Relaxed structures from a DFT study of these cases:
- an O vacancy with added N near the interface of amorphous HfO2 on amorphous InGa3Zn2O8
- an O vacancy near the interface of amorphous HfO2 on amorphous InGa3Zn2O8

They can include metastable forms and reference structures, such as a clean host or a free molecule. Learned potentials proposed many of the starting structures, and made any amorphous part.

A periodic cell (Ga30Hf40In10NO159Zn20, charge -1), relaxed in r2SCAN:
260
Lattice="11 0 0 0 11 0 0 0 25.96" pbc="T T T"
O 6.267 8.402 0.009
Ga 0.876 4.826 0.177
O 0.64 1.329 0.391
Ga 1.805 9.362 0.563
O 4.299 10.989 0.669
O 4.51 5.736 0.758
O 10.285 5.831 0.93
O 0.477 8.103 0.853
O 3.437 8.457 0.92
Zn 4.787 1.886 1.003
In 9.746 2.453 1.102
O 7.716 9.964 1.294
Zn 7.302 0.852 1.706
O 1.832 5.526 1.657
O 7.18 5.861 1.71
Zn 7.081 7.981 1.774
In 9.797 9.808 1.814
O 1.054 10.382 1.95
Ga 1.407 1.309 2.139
O 6.237 2.629 2.144
Zn 5.71 4.577 2.096
Ga 4.51 9.784 2.102
O 3.163 2.039 2.179
Ga 0.505 6.779 2.261
O 0.592 3.057 2.374
O 9.009 7.778 2.356
O 9.339 0.868 2.473
In 3.463 6.781 2.47
O 8.909 3.744 2.57
Ga 8.877 5.636 2.565
Zn 2.625 3.855 2.695
O 5.24 8.095 2.855
O 5.777 0.073 2.987
O 1.698 7.868 3.161
O 4.226 4.917 3.378
O 3.346 10.175 3.486
Zn 7.559 2.881 3.644
O 10.582 5.817 3.553
Zn 4.045 1.02 3.719
Ga 1.494 9.685 3.732
Ga 0.139 4.084 3.88
O 10.293 9.665 3.975
O 1.159 0.795 4.063
O 8.173 6.071 4.331
In 10.068 0.815 4.518
O 1.876 4.304 4.548
In 9.043 7.985 4.508
Ga 6.736 10.708 4.5
Ga 5.45 7.923 4.713
O 7.094 8.939 4.705
O 8 1.05 4.942
O 3.475 6.936 4.858
O 10.228 2.993 5.043
O 6.562 3.632 5.058
Ga 3.438 5.085 5.15
O 3.651 2.027 5.246
Ga 7.204 5.222 5.608
O 1.599 9.376 5.587
O 5.896 6.495 5.742
O 5.842 0.316 5.982
In 1.863 1.334 6.019
Zn 5.042 2.95 6.143
Ga 2.743 8.076 6.085
O 4.543 8.766 6.307
O 9.73 7.954 6.463
O 10.803 0.397 6.569
Zn -0.001 9.385 6.702
Ga 7.45 1.209 6.801
Ga 10.389 3.455 6.819
O 4.033 4.579 6.821
Ga 4.689 10.452 7.101
O 1.024 2.738 7.326
O 7.927 5.207 7.329
O 10.517 5.217 7.256
O 2.993 0.129 7.414
Zn 5.643 7.337 7.414
O 6.269 2.423 7.543
O 9.063 2.37 7.597
Ga 9.094 6.662 7.622
O 2 7.489 7.653
O 8.319 10.801 7.732
Zn 0.906 5.949 8.238
O 7.398 7.713 8.217
Ga 9.903 0.69 8.264
O 5.752 10.418 8.581
Ga 4.175 4.742 8.732
O 0.347 9.912 8.668
In 7.644 3.634 8.836
Ga 7.429 9.498 8.82
O 4.522 6.774 8.868
Ga 2.139 10.48 8.933
Zn 1.715 2.723 9.04
Zn 5.447 1.584 9.142
O 3.716 2.953 9.152
O 10.191 6.978 9.2
Ga 2.829 7.503 9.37
O 5.931 4.71 9.511
O 2.371 5.564 9.543
O 3.424 9.287 9.496
O 7.221 1.877 9.867
Ga 10.679 8.765 10.022
O 1.85 0.859 10.072
O 9.936 1.091 10.109
O 8.891 9.429 10.099
In 6.315 6.681 10.155
O 8.908 4.215 10.483
O 1.362 7.931 10.546
O 6.37 8.873 10.473
Ga 4.829 9.95 10.611
O 4.765 0.758 10.71
O 1.141 3.342 10.75
Ga 9.539 5.938 10.669
Ga 8.27 1.063 11.037
In 3.312 2.109 11.176
O 8.137 6.95 11.154
Zn 0.41 0.4 11.323
Ga 1.835 5.037 11.345
Ga 7.896 8.908 11.645
O 10.974 5.507 11.695
O 3.409 4.104 11.808
O 10.974 9.575 11.841
In 10.369 3.178 11.914
O 5.221 6.601 11.925
O 7.609 10.783 12.212
O 4.396 9.406 12.316
Ga 1.197 8.12 12.441
O 8.438 2.18 12.537
Zn 7.75 4.055 12.644
Ga 4.785 4.989 12.56
O 2.094 6.417 12.758
O 0.148 1.444 12.889
O 2.963 1.171 12.99
Zn 5.615 8.151 13.116
O 5.976 3.758 13.168
O 7.551 8.322 13.348
O 0.846 3.856 13.516
O 10.623 7.654 13.503
Zn 3.398 10.351 13.577
N 9.021 4.987 13.711
Zn 10.101 9.521 13.775
Hf 0.052 5.708 13.887
O 2.175 8.687 14.005
Hf 7.441 0.839 14.07
Hf 1.658 2.149 14.102
Zn 8.332 6.802 14.224
O 4.241 5.295 14.344
Hf 3.162 6.95 14.638
O 8.824 10.65 14.748
O 4.964 7.89 14.921
O 5.761 1.842 14.976
O 0.302 10.411 15.043
O 8.671 2.164 15.233
Hf 5.189 3.762 15.249
O 6.186 10.419 15.217
O 1.615 5.794 15.276
O 3.152 2.954 15.454
O 3.135 10.733 15.468
Hf 8.864 4.152 15.728
O 6.965 4.885 15.736
O 10.128 5.781 15.799
O 0.791 1.772 15.857
Hf 10.027 0.751 16.027
O 8.023 7.688 16.046
Hf 1.583 9.392 16.145
Hf 4.807 0.503 16.293
Hf 6.268 8.657 16.335
O 2.788 7.669 16.57
O 0.066 7.998 16.774
O 0.088 3.897 17.044
Hf 0.728 6.068 17.069
Hf 1.952 2.908 17.206
O 5.232 3.935 17.261
O 10.059 10.286 17.469
O 5.514 7.15 17.599
O 4.908 9.759 17.606
O 6.141 1.15 17.689
O 8.449 4.226 17.712
Hf 9.173 8.333 17.68
O 3.579 1.673 17.827
O 9.617 1.741 17.831
Hf 6.777 5.488 17.857
O 7.486 9.505 17.904
O 2.18 9.986 17.92
O 2.248 4.782 18.011
Hf 3.71 8.037 18.409
O 1.14 1.675 18.657
O 8.235 6.736 18.68
Hf 10.106 3.551 18.838
Hf 5.308 2.693 18.884
O 10.787 5.669 18.898
O 1.727 7.45 19.019
Hf 10.18 0.342 19.195
Hf 6.565 10.873 19.239
Hf 2.734 0.393 19.325
O 10.147 8.326 19.523
O 6.198 4.584 19.562
O 3.903 6.357 19.648
O 6.997 1.986 19.869
Hf 1.83 5.552 19.917
O 4.701 0.859 19.986
O 3.453 9.356 20.044
O 8.464 10.716 20.089
O 0.836 10.665 20.191
O 0.8 3.825 20.3
O 8.939 4.434 20.282
O 9.935 1.989 20.415
Hf 9.469 6.417 20.422
O 4.171 3.371 20.455
Hf 0.942 8.669 20.502
O 6.209 9.695 20.917
O 2.417 1.478 21.158
Hf 4.762 5.267 21.198
Hf 7.606 3.264 21.271
O 0.417 6.704 21.28
O 8.088 7.626 21.331
Hf 0.617 2.214 21.481
O 2.694 5.553 21.75
Hf 8.155 9.572 21.8
Hf 4.433 9.003 21.861
O 10.299 9.384 21.941
Hf 4.23 1.96 22.034
O 5.31 7.135 22.016
O 6.643 4.88 22.055
O 2.324 8.39 22.093
O 6.231 2.124 22.525
O 9.139 5.682 22.514
O 4.3 10.917 22.54
O 8.715 2.755 22.906
O 4.246 3.934 22.924
Hf 7.25 6.655 22.97
O 0.519 3.406 23.095
Hf 1.664 6.735 23.066
O 0.453 0.889 23.226
O 7.146 8.714 23.451
O 8.702 10.714 23.473
Hf 10.695 10.113 23.736
Hf 9.717 4.285 23.806
O 3.198 1.671 24.023
O 0.403 8.184 23.988
O 4.256 8.88 24.026
Hf 7.119 2.207 24.405
O 3.112 6.325 24.416
O 0.32 5.756 24.486
O 5.8 5.948 24.497
Hf 3.957 10.82 24.568
O 6.105 0.298 24.706
Hf 1.294 2.13 24.662
Hf 4.156 4.463 24.799
O 8.431 6.724 24.772
O 8.057 3.964 24.996
O 1.935 10.302 24.966
Hf 7.516 9.921 25.12
O 5.446 2.995 25.416
Hf 10.213 7.328 25.38
Hf 4.632 7.432 25.38
O 10.691 3.47 25.509
O 2.342 3.789 25.476
O 9.627 9.409 25.49
Zn 7.257 5.493 25.81
O 8.235 1.322 25.89

A periodic cell (Ga30Hf40In10NO159Zn20, charge -1), relaxed in r2SCAN:
260
Lattice="11 0 0 0 11 0 0 0 25.96" pbc="T T T"
O 6.248 8.385 0.013
Ga 0.878 4.832 0.155
O 0.646 1.331 0.396
Ga 1.798 9.364 0.548
O 4.507 5.738 0.749
O 4.289 10.983 0.671
O 0.474 8.097 0.843
O 10.27 5.828 0.93
O 3.425 8.448 0.91
Zn 4.774 1.882 0.983
In 9.763 2.428 1.105
O 7.695 9.953 1.3
Zn 7.29 0.839 1.702
O 1.822 5.503 1.653
O 7.18 5.843 1.692
Zn 7.069 7.958 1.768
In 9.785 9.794 1.809
Zn 5.692 4.569 2.044
O 1.053 10.368 1.952
Ga 1.413 1.287 2.145
O 6.218 2.617 2.135
Ga 4.501 9.765 2.091
O 3.165 2.023 2.189
Ga 0.5 6.765 2.251
O 9.004 7.766 2.339
O 0.594 3.026 2.403
O 9.339 0.844 2.478
Ga 8.889 5.605 2.522
In 3.46 6.758 2.452
O 8.905 3.716 2.558
Zn 2.618 3.84 2.693
O 5.228 8.072 2.848
O 5.773 0.054 2.998
O 1.702 7.838 3.157
O 4.233 4.892 3.372
O 10.585 5.793 3.549
O 3.347 10.146 3.486
Zn 7.539 2.873 3.611
Zn 4.043 0.996 3.715
Ga 1.5 9.65 3.731
Ga 0.152 4.066 3.9
O 10.307 9.623 3.972
O 1.175 0.755 4.08
O 8.172 6.03 4.29
In 10.082 0.781 4.509
In 9.043 7.944 4.483
Ga 6.73 10.649 4.496
O 1.891 4.279 4.565
Ga 5.432 7.878 4.702
O 7.086 8.879 4.701
O 3.478 6.903 4.868
O 8.021 0.95 4.966
O 10.23 2.961 5.048
O 6.598 3.54 5.1
Ga 3.468 5.048 5.154
O 3.675 1.948 5.285
Ga 7.207 5.174 5.552
O 1.619 9.329 5.595
O 5.89 6.429 5.702
O 5.865 0.227 6.017
In 1.89 1.238 6.048
Ga 2.752 8.027 6.116
Zn 5.064 2.877 6.174
O 4.56 8.704 6.339
O 9.729 7.891 6.443
O 10.804 0.323 6.557
Zn 0.01 9.309 6.686
Ga 7.473 1.083 6.802
Ga 10.418 3.375 6.826
O 4.073 4.514 6.823
Ga 4.713 10.379 7.154
O 10.529 5.128 7.313
O 7.934 5.171 7.273
O 1.034 2.645 7.35
Zn 5.662 7.251 7.384
O 3.01 0.043 7.45
O 6.314 2.309 7.587
O 9.08 2.275 7.602
Ga 9.123 6.599 7.607
O 2.012 7.429 7.682
O 8.326 10.717 7.81
O 7.396 7.622 8.242
Ga 9.953 0.57 8.262
Zn 0.917 5.893 8.296
O 5.786 10.378 8.636
In 7.683 3.588 8.701
O 0.337 9.865 8.66
Ga 4.155 4.673 8.752
O 4.532 6.674 8.824
Ga 7.446 9.394 8.876
Ga 2.146 10.401 8.968
Zn 1.637 2.711 9.098
O 3.694 2.886 9.144
Zn 5.441 1.58 9.179
O 10.194 6.934 9.184
Ga 2.859 7.42 9.406
O 3.458 9.217 9.516
O 5.96 4.61 9.553
O 2.385 5.487 9.594
O 1.816 0.806 10.063
O 9.874 0.947 10.097
O 7.148 2.041 10.141
In 6.292 6.627 10.134
Ga 10.717 8.759 10.075
O 8.899 9.253 10.178
O 8.892 4.135 10.404
O 1.384 7.911 10.536
O 6.4 8.802 10.494
Ga 9.585 5.843 10.597
Ga 4.857 9.907 10.626
O 4.773 0.726 10.724
O 1.089 3.246 10.836
Ga 8.281 0.88 11.055
In 3.264 2.033 11.162
O 8.111 6.717 11.211
Zn 0.392 0.492 11.388
Ga 1.825 4.907 11.458
Zn 7.222 3.442 11.607
O 0.02 5.551 11.653
Ga 7.89 8.747 11.732
O 3.5 4.031 11.777
O 4.987 6.758 11.766
O 0.071 9.625 11.839
In 10.2 3.277 12.181
O 7.669 10.595 12.261
Ga 1.26 8.126 12.427
O 4.457 9.47 12.358
O 8.278 2.038 12.538
Ga 4.71 5.147 12.482
O 2.158 6.424 12.78
O 6.351 4.436 12.948
O 2.869 1.08 12.955
O 0.043 1.516 12.964
Zn 5.564 8.137 13.152
Zn 7.951 6.024 13.346
O 7.486 7.941 13.348
O 1.144 3.951 13.442
O 10.677 7.664 13.417
N 9.325 4.632 13.625
Zn 3.419 10.323 13.648
Zn 10.163 9.481 13.822
Hf 0.106 5.757 13.883
O 2.19 8.691 14.033
Hf 7.466 0.775 14.113
Hf 1.666 2.172 14.074
O 4.257 5.3 14.306
O 5.818 2.051 14.661
Hf 3.162 6.976 14.693
O 8.836 10.54 14.819
O 4.922 7.965 14.963
O 0.364 10.489 15.014
Hf 5.533 3.986 15.094
O 8.658 2.107 15.261
O 1.642 5.781 15.327
O 6.078 10.612 15.261
O 3.26 2.675 15.464
O 7.189 5.023 15.543
O 3.213 10.714 15.544
Hf 9.061 4.137 15.72
O 10.126 5.886 15.729
O 0.732 1.888 15.822
Hf 10.033 0.755 16.036
Hf 4.656 0.99 16.096
Hf 1.57 9.445 16.185
O 7.745 7.574 16.417
Hf 6.164 8.815 16.448
O 2.728 7.718 16.604
O 0.01 8.066 16.747
O 0.006 3.968 16.995
O 5.355 3.984 17.044
Hf 0.685 6.153 17.066
Hf 1.917 2.962 17.185
O 10.138 10.331 17.489
O 6.011 1.245 17.59
O 5.377 7.215 17.595
O 8.437 4.31 17.661
Hf 6.89 5.755 17.709
Hf 9.127 8.411 17.694
O 9.586 1.776 17.84
O 7.532 9.72 17.836
O 3.546 1.812 17.862
O 4.953 9.757 17.927
O 2.158 10.067 17.941
O 2.197 4.817 18.019
Hf 3.657 8.117 18.45
O 1.126 1.804 18.644
Hf 5.331 2.877 18.795
Hf 10.06 3.606 18.834
O 8.234 6.831 18.791
O 10.748 5.719 18.885
O 1.648 7.515 19.013
Hf 10.057 0.369 19.228
Hf 6.415 10.924 19.167
Hf 2.706 0.489 19.327
O 6.064 4.835 19.368
O 10.117 8.423 19.533
O 3.815 6.48 19.693
O 6.956 2.127 19.784
Hf 1.779 5.616 19.923
O 4.674 0.942 19.99
O 3.28 9.443 20.119
O 8.343 10.792 20.109
O 8.882 4.491 20.249
O 0.766 10.789 20.195
O 0.726 3.89 20.327
O 9.858 2.055 20.426
O 4.2 3.434 20.405
Hf 9.463 6.46 20.449
Hf 0.936 8.767 20.505
O 6.136 9.707 20.883
Hf 4.776 5.321 21.11
O 2.404 1.562 21.157
Hf 7.661 3.238 21.282
O 0.403 6.772 21.273
O 8.085 7.663 21.363
Hf 0.581 2.245 21.468
O 2.664 5.562 21.744
Hf 8.074 9.612 21.789
Hf 4.385 9.028 21.863
O 10.252 9.451 21.923
Hf 4.253 1.991 21.975
O 6.66 4.887 21.956
O 5.298 7.155 22.016
O 2.286 8.421 22.136
O 6.26 2.119 22.506
O 9.129 5.675 22.512
O 4.284 10.946 22.531
O 8.741 2.735 22.931
O 4.267 3.943 22.877
Hf 7.221 6.659 22.951
O 0.513 3.415 23.1
Hf 1.644 6.748 23.052
O 0.43 0.901 23.218
O 7.095 8.725 23.45
O 8.648 10.731 23.481
Hf 10.644 10.134 23.721
Hf 9.715 4.295 23.818
O 3.196 1.696 24.023
O 0.345 8.199 23.969
O 4.241 8.9 24.023
Hf 7.123 2.199 24.406
O 3.094 6.326 24.408
O 0.304 5.77 24.489
O 5.78 5.941 24.471
Hf 3.946 10.846 24.558
O 6.091 0.307 24.719
Hf 1.292 2.126 24.651
Hf 4.147 4.453 24.745
O 8.409 6.74 24.758
O 8.038 3.974 24.977
O 1.931 10.319 24.963
Hf 7.484 9.907 25.122
O 5.439 3.002 25.405
Hf 10.189 7.343 25.375
Hf 4.609 7.431 25.357
O 10.687 3.472 25.516
O 2.336 3.796 25.454
O 9.596 9.418 25.495
Zn 7.234 5.502 25.787
O 8.231 1.334 25.905

A periodic cell (Ga30Hf40In10NO159Zn20, charge +1), relaxed in r2SCAN:
260
Lattice="11 0 0 0 11 0 0 0 25.96" pbc="T T T"
O 6.255 8.431 0.006
Ga 0.846 4.833 0.2
O 0.619 1.336 0.389
Ga 1.796 9.366 0.566
O 4.511 5.738 0.739
O 4.293 10.991 0.66
O 10.268 5.834 0.941
O 0.459 8.115 0.86
O 3.429 8.463 0.92
Zn 4.785 1.888 1
In 9.734 2.448 1.097
O 7.709 9.981 1.291
Zn 7.293 0.862 1.704
O 1.826 5.536 1.659
O 7.171 5.863 1.711
Zn 7.076 7.988 1.771
In 9.793 9.814 1.818
O 1.051 10.39 1.947
Ga 1.407 1.312 2.132
O 6.241 2.619 2.137
Zn 5.727 4.569 2.122
Ga 4.505 9.782 2.1
O 3.161 2.04 2.167
Ga 0.508 6.792 2.269
O 9.005 7.789 2.335
O 0.595 3.065 2.358
O 9.335 0.868 2.465
Ga 8.879 5.633 2.548
In 3.466 6.776 2.474
O 8.907 3.743 2.556
Zn 2.627 3.854 2.689
O 5.239 8.089 2.851
O 5.779 0.064 2.978
O 1.71 7.872 3.158
O 4.232 4.907 3.367
O 3.348 10.183 3.484
Zn 7.577 2.868 3.639
O 10.582 5.825 3.554
Zn 4.07 1.026 3.697
Ga 1.505 9.682 3.729
Ga 0.149 4.09 3.867
O 10.301 9.66 3.979
O 1.161 0.788 4.053
O 8.174 6.068 4.311
In 10.077 0.811 4.507
O 1.882 4.3 4.545
In 9.058 7.97 4.494
Ga 6.757 10.685 4.473
Ga 5.471 7.895 4.706
O 7.109 8.919 4.692
O 8.018 1.031 4.931
O 3.489 6.914 4.854
O 10.234 2.988 5.02
O 6.576 3.618 5.047
Ga 3.455 5.062 5.147
O 3.677 2.03 5.224
Ga 7.223 5.206 5.59
O 1.611 9.351 5.588
O 5.914 6.472 5.746
O 5.872 0.295 5.963
In 1.9 1.302 5.977
Zn 5.067 2.93 6.137
Ga 2.767 8.059 6.081
O 4.574 8.732 6.306
O 9.742 7.934 6.456
O 10.823 0.377 6.572
Zn 10.996 9.373 6.677
Ga 7.452 1.182 6.777
Ga 10.434 3.444 6.787
O 4.05 4.552 6.822
Ga 4.745 10.417 7.078
O 10.559 5.197 7.248
O 1.069 2.716 7.276
O 7.964 5.186 7.307
O 3.041 0.076 7.352
Zn 5.68 7.315 7.418
O 6.299 2.401 7.534
O 9.097 2.383 7.579
Ga 9.128 6.631 7.601
O 2.06 7.462 7.672
O 8.335 10.797 7.743
Ga 9.905 0.728 8.216
Zn 0.998 5.891 8.168
O 7.435 7.686 8.243
O 5.769 10.396 8.589
Ga 4.263 4.705 8.723
O 0.411 9.83 8.664
In 7.667 3.619 8.8
Ga 7.465 9.481 8.827
Ga 2.21 10.361 8.833
Zn 1.926 2.623 8.904
O 4.579 6.736 8.883
O 3.852 2.893 9.146
Zn 5.484 1.542 9.161
O 10.22 6.924 9.192
Ga 2.882 7.435 9.398
O 6.003 4.698 9.522
O 2.438 5.49 9.515
O 3.461 9.218 9.538
O 7.275 1.854 9.835
O 2 0.781 9.944
Ga 10.727 8.67 9.972
O 9.991 1.116 10.071
O 8.961 9.383 10.112
In 6.374 6.666 10.17
O 8.908 4.198 10.52
O 6.436 8.861 10.481
O 1.369 7.808 10.578
Ga 4.865 9.911 10.635
O 1.326 3.176 10.656
Ga 9.617 5.906 10.658
O 4.873 0.722 10.794
Ga 8.297 1.093 11.047
Zn 0.548 0.289 11.052
In 3.348 2.013 11.211
O 8.202 6.872 11.233
Ga 1.96 4.885 11.278
O 0.062 5.26 11.604
Ga 7.953 8.881 11.643
In 10.495 2.982 11.656
O 3.565 4.027 11.746
O 0.067 9.539 11.824
O 5.187 6.615 11.9
O 7.689 10.798 12.216
O 4.454 9.327 12.331
O 8.578 2.231 12.499
Zn 7.988 4.113 12.539
Ga 1.14 8.009 12.461
Ga 4.826 4.999 12.554
O 0.051 1.17 12.72
O 2.134 6.277 12.788
O 2.864 0.955 12.952
O 6.244 4.051 13.171
Zn 5.649 8.059 13.161
O 1.098 3.57 13.329
O 10.604 7.352 13.346
O 7.54 8.376 13.339
Zn 10.317 10.4 13.385
Zn 3.425 10.192 13.591
Hf 0.278 5.433 13.747
N 9.393 4.465 13.931
O 2.079 8.575 14.045
Hf 7.326 0.694 14.104
Hf 1.492 1.801 14.108
O 4.207 5.176 14.391
Zn 8.861 7.503 14.38
Hf 3.142 6.878 14.685
O 8.906 10.602 14.69
O 5.639 1.928 14.786
O 9.528 5.642 14.941
O 4.893 7.877 14.956
O 0.534 10.799 15.013
Hf 5.558 3.908 15.172
O 8.379 2.008 15.337
O 6.099 10.522 15.259
O 1.506 5.726 15.351
O 2.965 2.373 15.515
O 3.232 10.474 15.509
O 0.281 2.211 15.755
O 7.186 4.837 15.799
Hf 9.045 3.839 15.976
Hf 9.915 0.755 16.069
O 7.966 7.824 16.105
Hf 1.518 9.41 16.134
Hf 4.538 0.857 16.165
Hf 6.159 8.762 16.408
O 2.674 7.603 16.622
O 10.905 7.905 16.635
O 10.908 4.257 16.987
Hf 1.782 2.951 17.134
O 5.218 3.933 17.167
Hf 0.885 6.226 17.246
O 10.137 10.303 17.454
O 5.911 1.165 17.612
O 5.48 7.131 17.582
Hf 9.098 8.402 17.739
O 9.5 1.842 17.797
O 4.89 9.681 17.839
O 3.422 1.782 17.887
O 8.43 4.229 17.854
Hf 6.799 5.518 17.868
O 7.465 9.624 17.882
O 2.07 10.052 17.872
O 2.214 4.745 18.053
O 0.966 1.787 18.545
Hf 3.703 8.026 18.453
O 8.223 6.779 18.686
Hf 5.204 2.76 18.86
Hf 10.115 3.648 18.952
O 10.795 5.711 18.97
O 1.675 7.424 18.975
Hf 10.069 0.418 19.188
Hf 6.414 10.905 19.207
Hf 2.654 0.438 19.329
O 6.136 4.625 19.536
O 10.154 8.357 19.521
O 3.858 6.399 19.703
O 6.896 2.013 19.791
O 4.599 0.887 19.975
Hf 1.812 5.549 20.025
O 3.246 9.385 20.065
O 8.384 10.757 20.065
O 0.735 10.754 20.154
O 9.869 2.047 20.415
O 0.775 3.838 20.367
O 8.931 4.49 20.351
O 4.116 3.423 20.468
Hf 9.467 6.483 20.49
Hf 0.942 8.74 20.526
O 6.129 9.728 20.9
O 2.345 1.531 21.124
Hf 7.547 3.258 21.245
Hf 4.755 5.293 21.253
O 0.432 6.751 21.291
O 8.043 7.674 21.311
Hf 0.539 2.197 21.545
O 2.679 5.584 21.819
Hf 8.097 9.617 21.789
Hf 4.364 9.031 21.881
O 10.283 9.411 21.922
Hf 4.175 1.995 22.043
O 6.651 4.907 22.037
O 5.28 7.171 22.024
O 2.274 8.435 22.139
O 6.195 2.14 22.48
O 9.147 5.776 22.541
O 4.234 10.947 22.525
O 8.683 2.797 22.872
O 4.249 3.964 22.939
Hf 7.231 6.699 22.99
O 0.485 3.427 23.11
Hf 1.63 6.77 23.129
O 0.428 0.901 23.238
O 7.135 8.745 23.448
O 8.679 10.742 23.452
Hf 10.659 10.121 23.742
Hf 9.68 4.32 23.814
O 3.164 1.698 24.008
O 0.35 8.198 23.999
O 4.249 8.907 24.016
Hf 7.089 2.219 24.39
O 3.085 6.359 24.446
O 0.288 5.773 24.505
O 5.78 5.974 24.478
Hf 3.927 10.845 24.571
O 6.074 0.322 24.673
Hf 1.269 2.159 24.68
Hf 4.137 4.488 24.833
O 8.393 6.735 24.794
O 8.024 3.977 24.98
O 1.919 10.304 24.964
Hf 7.495 9.961 25.131
O 5.425 3.004 25.407
Hf 10.172 7.343 25.408
Hf 4.623 7.459 25.387
O 10.657 3.484 25.505
O 2.316 3.807 25.48
O 9.599 9.429 25.482
Zn 7.214 5.494 25.814
O 8.208 1.322 25.858
